Relaxed structures: In0.5625Al0.1875Ga0.25As/In0.75Ga0.25As0.1875P0.8125 on InP(001)

Each layer is strained to the substrate's lattice, and an alloy is one quasirandom cell.

A superlattice of the two layers (Al4As28Ga11In33P20), relaxed in r2SCAN:
96
Lattice="8.3226 0 0 0 8.3226 0 0 0 34.9106" pbc="T T T"
In 4.179 0.011 0.726
In 8.301 0.013 0.718
Ga 4.195 4.142 0.742
In 8.292 4.146 0.786
As 2.198 4.158 2.164
As 6.242 0.105 2.333
As 6.123 4.059 2.256
As 2.077 8.315 2.261
In 6.204 6.216 3.732
In 2.123 2.11 3.779
Al 6.203 2.11 3.75
In 2.128 6.201 3.779
As 8.209 2.191 5.173
As 4.282 2.075 5.295
As 8.303 6.141 5.26
As 4.191 6.248 5.38
Al 4.21 0.014 6.688
In 8.256 0.022 6.674
Ga 4.212 4.147 6.676
Ga 8.264 4.148 6.663
As 2.075 4.145 7.928
As 2.18 0.008 8.023
As 6.238 4.154 8.127
As 6.122 -0.001 8.227
In 2.118 2.107 9.541
Al 6.209 2.102 9.541
In 2.115 6.208 9.536
Ga 6.207 6.209 9.543
As 8.222 2.063 10.914
As 8.215 6.256 10.941
As 4.267 2.18 11.035
As 4.271 6.147 11.06
In 4.222 0.017 12.529
In 8.253 0.016 12.528
Ga 4.222 4.147 12.491
In 8.27 4.145 12.467
As 2.178 4.157 13.844
As 6.15 4.063 14.006
As 2.077 8.32 14.014
As 6.237 0.103 14.197
In 2.105 2.139 15.506
Al 6.217 2.154 15.548
In 2.109 6.177 15.498
In 6.218 6.176 15.542
As 4.253 2.187 17.024
As 8.232 2.219 16.96
As 0.012 6.121 17.046
As 4.153 6.149 17.113
In 8.272 0.026 18.413
In 4.21 0.027 18.521
Ga 4.174 4.149 18.511
Ga 8.312 4.15 18.489
P 2.074 4.138 19.76
P 6.251 4.169 19.781
As 2.04 0.015 19.953
P 6.282 8.315 19.972
In 6.271 2.136 21.327
In 2.052 2.178 21.39
In 2.054 6.14 21.358
In 6.271 6.185 21.365
P 4.181 2.095 22.764
P 4.156 6.23 22.791
P 8.301 2.197 22.867
P 0.007 6.124 22.892
In 4.176 0.018 24.236
In 8.308 0.014 24.243
In 4.19 4.148 24.236
Ga 8.287 4.144 24.23
P 6.347 4.161 25.58
As 1.979 4.068 25.66
P 6.242 8.319 25.721
As 2.081 0.106 25.817
In 6.269 2.137 27.108
In 6.273 6.181 27.11
Ga 2.058 2.15 27.196
In 2.059 6.19 27.185
P 4.083 2.208 28.489
P 0.081 2.179 28.553
P 4.186 6.121 28.569
P 8.305 6.146 28.637
In 4.184 0.02 29.856
Ga 0.013 4.146 29.923
Ga 4.153 4.148 29.897
In 8.304 0.02 29.954
P 6.236 4.133 31.162
P 2.09 4.167 31.196
P 6.207 0.012 31.374
As 2.12 8.309 31.425
In 6.219 6.169 32.722
In 6.217 2.142 32.755
In 2.106 2.189 32.797
In 2.107 6.124 32.838
P 8.312 2.111 34.191
P 8.286 6.209 34.215
P 4.174 2.204 34.281
P 4.204 6.111 34.305
